Relaxed structures: monolayer MoSSe (S side down) on VN(100)

The learned potential PET-MAD placed the sheet on the contact. DFT then relaxed the sheet and the contact's outer planes.

The sheet on a slab of the contact (Mo7N40S7Se7V40), relaxed in r2SCAN+rVV10:
101
Lattice="0 5.6061 0 -11.3283 -2.803 0 0 0 28.5251" pbc="T T F"
N -9.912 -1.402 7.005
N -7.08 -1.401 7.005
N -9.912 1.402 7.005
N -7.08 1.401 7.005
N -4.248 1.401 7.005
N -1.416 1.401 7.005
N -4.248 4.205 7.005
N -1.416 4.205 7.005
V -8.496 0 7.268
V -5.664 0 7.268
V -2.832 0 7.268
V 0 0 7.268
V -8.496 2.803 7.268
V -5.664 2.803 7.268
V -2.832 2.803 7.268
V 0 2.803 7.268
N -8.496 0 9.162
N -5.664 0 9.162
N -2.832 0 9.162
N 0 0 9.162
N -8.496 2.803 9.162
N -5.664 2.803 9.162
N -2.832 2.803 9.162
N 0 2.803 9.162
V -9.912 -1.402 9.256
V -7.08 -1.401 9.256
V -9.912 1.402 9.256
V -7.08 1.401 9.256
V -4.248 1.401 9.256
V -1.416 1.401 9.256
V -4.248 4.205 9.256
V -1.416 4.205 9.256
V -8.496 0 11.201
V -5.664 0 11.201
V -2.832 0 11.201
V 0 0 11.201
V -8.496 2.803 11.201
V -5.664 2.803 11.201
V -2.832 2.803 11.201
V 0 2.803 11.201
N -9.912 -1.402 11.324
N -7.08 -1.401 11.324
N -9.912 1.402 11.324
N -7.08 1.401 11.324
N -4.248 1.401 11.324
N -1.416 1.401 11.324
N -4.248 4.205 11.324
N -1.416 4.205 11.324
N -8.496 0 13.335
N -5.664 0 13.335
N -2.832 0 13.335
N 0 0 13.335
N -8.496 2.803 13.335
N -5.664 2.803 13.335
N -2.832 2.803 13.335
N 0 2.803 13.335
V -9.912 -1.402 13.521
V -7.08 -1.401 13.521
V -9.912 1.402 13.521
V -7.08 1.401 13.521
V -4.248 1.401 13.521
V -1.416 1.401 13.521
V -4.248 4.205 13.521
V -1.416 4.205 13.521
V -8.466 2.793 15.325
V -5.665 2.787 15.311
V -2.869 2.787 15.324
V -8.531 0.009 15.377
V -5.666 0.018 15.384
V -2.807 0.015 15.377
V -11.284 2.807 15.354
V -0.044 2.798 15.353
N -7.076 -1.397 15.544
N -4.253 4.208 15.544
N -1.426 4.205 15.542
N -9.906 -1.4 15.552
N -9.92 1.398 15.555
N -7.085 1.394 15.562
N -4.251 1.393 15.567
N -1.414 1.398 15.558
S -5.676 0.006 18.147
S -8.877 0.005 18.152
S -2.476 0.005 18.152
S -10.581 2.805 18.169
S -7.32 2.801 18.19
S -4.037 2.801 18.191
S -0.774 2.805 18.17
Mo -8.933 -1.857 19.687
Mo -10.512 0.941 19.688
Mo -7.288 0.935 19.69
Mo -4.066 0.935 19.691
Mo -0.842 0.941 19.687
Mo -2.423 3.749 19.687
Mo -5.678 3.75 19.688
Se -8.905 0.003 21.389
Se -5.677 0 21.391
Se -2.45 0.003 21.389
Se -10.546 2.811 21.384
Se -7.303 2.813 21.381
Se -4.052 2.813 21.381
Se -0.809 2.81 21.384

The sheet on a slab of the contact (Mo7N48S7Se7V48), relaxed in r2SCAN+rVV10:
117
Lattice="0 5.6061 0 -11.3283 -2.803 0 0 0 30.7462" pbc="T T F"
N -8.496 0 7.01
N -5.664 0 7.01
N -2.832 0 7.01
N 0 0 7.01
N -8.496 2.803 7.01
N -5.664 2.803 7.01
N -2.832 2.803 7.01
N 0 2.803 7.01
V -9.912 -1.402 7.316
V -7.08 -1.401 7.316
V -9.912 1.402 7.316
V -7.08 1.401 7.316
V -4.248 1.401 7.316
V -1.416 1.401 7.316
V -4.248 4.205 7.316
V -1.416 4.205 7.316
V -8.496 0 9.116
V -5.664 0 9.116
V -2.832 0 9.116
V 0 0 9.116
V -8.496 2.803 9.116
V -5.664 2.803 9.116
V -2.832 2.803 9.116
V 0 2.803 9.116
N -9.912 -1.402 9.287
N -7.08 -1.401 9.287
N -9.912 1.402 9.287
N -7.08 1.401 9.287
N -4.248 1.401 9.287
N -1.416 1.401 9.287
N -4.248 4.205 9.287
N -1.416 4.205 9.287
N -8.496 0 11.284
N -5.664 0 11.284
N -2.832 0 11.284
N 0 0 11.284
N -8.496 2.803 11.284
N -5.664 2.803 11.284
N -2.832 2.803 11.284
N 0 2.803 11.284
V -9.912 -1.402 11.541
V -7.08 -1.401 11.541
V -9.912 1.402 11.541
V -7.08 1.401 11.541
V -4.248 1.401 11.541
V -1.416 1.401 11.541
V -4.248 4.205 11.541
V -1.416 4.205 11.541
V -8.496 0 13.335
V -5.664 0 13.335
V -2.832 0 13.335
V 0 0 13.335
V -8.496 2.803 13.335
V -5.664 2.803 13.335
V -2.832 2.803 13.335
V 0 2.803 13.335
N -9.912 -1.402 13.574
N -7.08 -1.401 13.574
N -9.912 1.402 13.574
N -7.08 1.401 13.574
N -4.248 1.401 13.574
N -1.416 1.401 13.574
N -4.248 4.205 13.574
N -1.416 4.205 13.574
N -8.496 0 15.577
N -5.664 0 15.577
N -2.832 0 15.577
N 0 0 15.577
N -8.496 2.803 15.577
N -5.664 2.803 15.577
N -2.832 2.803 15.577
N 0 2.803 15.577
V -9.912 -1.402 15.766
V -7.08 -1.401 15.766
V -9.912 1.402 15.766
V -7.08 1.401 15.766
V -4.248 1.401 15.766
V -1.416 1.401 15.766
V -4.248 4.205 15.766
V -1.416 4.205 15.766
V -8.523 0.013 17.625
V -5.655 0.018 17.625
V -2.794 0.012 17.611
V -11.288 2.801 17.582
V -8.485 2.788 17.559
V -5.684 2.78 17.558
V -2.889 2.784 17.583
V -0.047 2.8 17.611
N -9.905 -1.398 17.796
N -7.082 -1.399 17.784
N -9.925 1.394 17.804
N -7.09 1.391 17.809
N -4.253 1.39 17.812
N -1.413 1.399 17.801
N -4.261 4.207 17.787
N -1.432 4.199 17.788
S -8.694 0.006 20.391
S -5.496 0.006 20.39
S -2.287 0.004 20.4
S -10.374 2.803 20.423
S -7.098 2.799 20.435
S -3.819 2.802 20.423
S -0.575 2.807 20.401
Mo -8.726 -1.856 21.928
Mo -10.318 0.937 21.93
Mo -7.096 0.933 21.932
Mo -3.874 0.937 21.93
Mo -0.644 0.944 21.927
Mo -5.468 3.75 21.928
Mo -2.219 3.747 21.927
Se -8.709 0 23.632
Se -5.482 0 23.631
Se -2.253 0.005 23.627
Se -10.345 2.812 23.624
Se -7.097 2.813 23.623
Se -3.848 2.812 23.623
Se -0.61 2.808 23.628
